Relaxed structures from a DFT study of the coincidence interface of Al-terminated θ-CuAl2(001) with TiN(001)

They can include metastable forms and reference structures, such as a clean host or a free molecule. Learned potentials proposed many of the starting structures, and made any amorphous part.

A slab (Al48Cu24N32Ti32), relaxed in r2SCAN with the first 28 atoms held:
136
Lattice="6.0007 6.0007 0 -6.0007 6.0007 0 0 0 35.179" pbc="T T F"
N 0.002 0.002 16.019
Ti 1.493 1.511 16.035
N -2.999 3.002 16.019
N 0.002 3.002 15.998
N 3.002 3.002 16.019
Ti -4.49 4.511 16.035
Ti -1.489 4.493 16.035
Ti 1.511 4.511 16.035
N -2.999 6.002 15.998
N 0.002 6.002 16.019
N 3.002 6.002 15.998
Ti -1.508 7.494 16.035
Ti 1.493 7.512 16.035
Ti 4.493 7.494 16.035
N 0.002 9.003 15.998
Ti -1.489 10.494 16.035
Cu 0.002 0.002 17.935
Cu -2.999 3.002 17.935
Cu 3.002 3.002 17.935
Cu 0.002 6.002 17.935
Al 0.997 2.007 19.133
Al -0.993 3.997 19.133
Al -3.994 5.007 19.133
Al 2.007 5.007 19.133
Al -2.004 6.997 19.133
Al 3.997 6.997 19.133
Al 0.997 8.008 19.133
Al -0.993 9.998 19.133
Cu 0.002 0.002 6.723
Cu -2.999 3.002 6.723
Cu 3.002 3.002 6.723
Cu 0.002 6.002 6.723
Al -1.498 1.502 7.686
Al 1.502 1.502 7.686
Al -4.499 4.502 7.686
Al -1.499 4.503 7.686
Al 1.502 4.502 7.686
Al 4.502 4.503 7.686
Al -1.498 7.503 7.686
Al 1.502 7.502 7.686
N -1.498 1.502 9.681
N 1.502 1.502 9.681
N -4.499 4.502 9.681
N -1.498 4.502 9.681
N 1.502 4.502 9.681
N 4.502 4.502 9.681
N -1.498 7.503 9.681
N 1.502 7.503 9.681
Ti 0.002 0.002 9.75
Ti -2.999 3.002 9.75
Ti 0.002 3.002 9.804
Ti 3.002 3.002 9.75
Ti -2.999 6.002 9.804
Ti 0.002 6.002 9.75
Ti 3.002 6.002 9.804
Ti 0.002 9.003 9.804
N 0.002 0.002 11.811
Ti -1.499 1.501 11.822
Ti 1.501 1.503 11.822
N -2.999 3.002 11.811
N 0.002 3.002 11.816
N 3.002 3.002 11.811
Ti -4.498 4.503 11.822
Ti -1.498 4.501 11.822
Ti 1.503 4.503 11.822
N -2.999 6.002 11.816
N 0.002 6.002 11.811
N 3.002 6.002 11.816
Ti -1.499 7.502 11.822
Ti 1.501 7.504 11.822
N 0.002 9.003 11.816
Ti -1.498 10.502 11.822
Ti 0.002 0.002 13.938
Ti -2.999 3.002 13.938
Ti 0.002 3.002 13.912
Ti 3.002 3.002 13.938
Ti -2.999 6.002 13.912
Ti 0.002 6.002 13.938
Ti 3.002 6.002 13.912
Ti 0.002 9.003 13.912
N -1.5 1.5 13.965
N 1.5 1.503 13.965
N -4.497 4.504 13.965
N -1.497 4.501 13.965
N 1.504 4.504 13.965
N -1.5 7.501 13.965
N 1.5 7.504 13.965
N -1.497 10.501 13.965
Cu 0.002 0.002 20.341
Cu -2.999 3.002 20.341
Cu 3.002 3.002 20.341
Cu 0.002 6.002 20.341
Al -0.953 2.047 21.521
Al 0.957 3.957 21.521
Al -2.043 5.047 21.521
Al 3.957 5.047 21.521
Al -3.954 6.958 21.521
Al 2.047 6.958 21.521
Al -0.953 8.048 21.521
Al 0.957 9.958 21.521
Cu 0.002 0.002 22.734
Cu -2.999 3.002 22.734
Cu 3.002 3.002 22.734
Cu 0.002 6.002 22.734
Al 0.974 2.029 23.915
Al -0.971 3.975 23.915
Al -3.971 5.03 23.915
Al 2.029 5.03 23.915
Al -2.026 6.975 23.915
Al 3.975 6.975 23.915
Al 0.974 8.03 23.915
Al -0.971 9.976 23.915
Cu 0.002 0.002 25.141
Cu -2.999 3.002 25.141
Cu 3.002 3.002 25.141
Cu 0.002 6.002 25.141
Al -0.948 2.052 26.299
Al 0.952 3.952 26.299
Al -2.048 5.052 26.299
Al 3.952 5.052 26.299
Al -3.949 6.953 26.299
Al 2.052 6.953 26.299
Al -0.948 8.053 26.299
Al 0.952 9.953 26.299
Cu 0.002 0.002 27.601
Cu -2.999 3.002 27.601
Cu 3.002 3.002 27.601
Cu 0.002 6.002 27.601
Al 0.922 2.082 28.543
Al -0.919 3.922 28.543
Al -3.919 5.082 28.543
Al 2.082 5.082 28.543
Al -2.078 6.923 28.543
Al 3.923 6.923 28.543
Al 0.922 8.082 28.543
Al -0.919 9.923 28.543

A slab (Al48Cu24N32Ti32), relaxed in r2SCAN with the first 28 atoms held:
136
Lattice="6.0007 6.0007 0 -6.0007 6.0007 0 0 0 34.467" pbc="T T F"
N 0.002 0.001 12.847
N -2.999 3.002 12.847
N 0.002 3.002 12.826
N 3.002 3.002 12.847
N -2.999 6.002 12.826
N 0.002 6.002 12.847
N 3.002 6.002 12.826
N 0.002 9.002 12.826
Ti 1.493 1.51 12.863
Ti -4.49 4.511 12.863
Ti -1.49 4.493 12.863
Ti 1.511 4.511 12.863
Ti -1.508 7.493 12.863
Ti 1.493 7.511 12.863
Ti 4.493 7.493 12.863
Ti -1.49 10.493 12.863
Cu 0.002 0.001 14.763
Cu -2.999 3.002 14.763
Cu 3.002 3.002 14.763
Cu 0.002 6.002 14.763
Al 0.997 2.006 15.961
Al -0.993 3.997 15.961
Al -3.994 5.007 15.961
Al 2.007 5.007 15.961
Al -2.004 6.997 15.961
Al 3.997 6.997 15.961
Al 0.997 8.007 15.961
Al -0.993 9.997 15.961
N -1.499 1.501 6.495
N 1.502 1.502 6.495
N -4.499 4.502 6.495
N -1.498 4.502 6.495
N 1.502 4.502 6.495
N 4.502 4.502 6.495
N -1.499 7.502 6.495
N 1.502 7.502 6.495
Ti 0.002 0.001 6.658
Ti -2.999 3.002 6.658
Ti 0.002 3.002 6.656
Ti 3.002 3.002 6.658
Ti -2.999 6.002 6.656
Ti 0.002 6.002 6.658
Ti 3.002 6.002 6.656
Ti 0.002 9.002 6.656
N 0.002 0.001 8.64
N -2.999 3.002 8.64
N 0.002 3.002 8.63
N 3.002 3.002 8.64
N -2.999 6.002 8.63
N 0.002 6.002 8.64
N 3.002 6.002 8.63
N 0.002 9.002 8.63
Ti -1.499 1.501 8.668
Ti 1.501 1.502 8.668
Ti -4.499 4.502 8.668
Ti -1.498 4.501 8.668
Ti 1.502 4.502 8.668
Ti -1.499 7.502 8.668
Ti 1.501 7.503 8.668
Ti -1.498 10.502 8.668
Ti 0.002 0.001 10.742
Ti -2.999 3.002 10.742
Ti 0.002 3.002 10.736
Ti 3.002 3.002 10.742
Ti -2.999 6.002 10.736
Ti 0.002 6.002 10.742
Ti 3.002 6.002 10.736
Ti 0.002 9.002 10.736
N -1.5 1.5 10.802
N 1.5 1.503 10.802
N -4.497 4.503 10.802
N -1.497 4.5 10.802
N 1.503 4.503 10.802
N -1.5 7.5 10.802
N 1.5 7.504 10.802
N -1.497 10.501 10.802
Cu 0.002 0.001 17.169
Cu -2.999 3.002 17.169
Cu 3.002 3.002 17.169
Cu 0.002 6.002 17.169
Al -0.957 2.043 18.349
Al 0.96 3.96 18.349
Al -2.04 5.043 18.349
Al 3.961 5.043 18.349
Al -3.958 6.961 18.349
Al 2.043 6.961 18.349
Al -0.957 8.043 18.349
Al 0.96 9.961 18.349
Cu 0.002 0.001 19.567
Cu -2.999 3.002 19.567
Cu 3.002 3.002 19.567
Cu 0.002 6.002 19.567
Al 0.962 2.041 20.764
Al -0.959 3.962 20.764
Al -3.959 5.041 20.764
Al 2.042 5.041 20.764
Al -2.038 6.962 20.764
Al 3.962 6.962 20.764
Al 0.962 8.042 20.764
Al -0.959 9.963 20.764
Cu 0.002 0.001 21.959
Cu -2.999 3.002 21.959
Cu 3.002 3.002 21.959
Cu 0.002 6.002 21.959
Al -0.957 2.043 23.13
Al 0.96 3.96 23.13
Al -2.04 5.043 23.13
Al 3.961 5.043 23.13
Al -3.958 6.961 23.13
Al 2.043 6.961 23.13
Al -0.957 8.043 23.13
Al 0.96 9.961 23.13
Cu 0.002 0.001 24.357
Cu -2.999 3.002 24.357
Cu 3.002 3.002 24.357
Cu 0.002 6.002 24.357
Al 0.953 2.05 25.52
Al -0.95 3.953 25.52
Al -3.95 5.05 25.52
Al 2.05 5.05 25.52
Al -2.047 6.953 25.52
Al 3.953 6.953 25.52
Al 0.953 8.051 25.52
Al -0.95 9.954 25.52
Cu 0.002 0.001 26.822
Cu -2.999 3.002 26.822
Cu 3.002 3.002 26.822
Cu 0.002 6.002 26.822
Al -0.917 2.083 27.759
Al 0.92 3.92 27.759
Al -2.08 5.083 27.759
Al 3.921 5.083 27.759
Al -3.918 6.921 27.759
Al 2.083 6.921 27.759
Al -0.917 8.083 27.759
Al 0.92 9.921 27.759
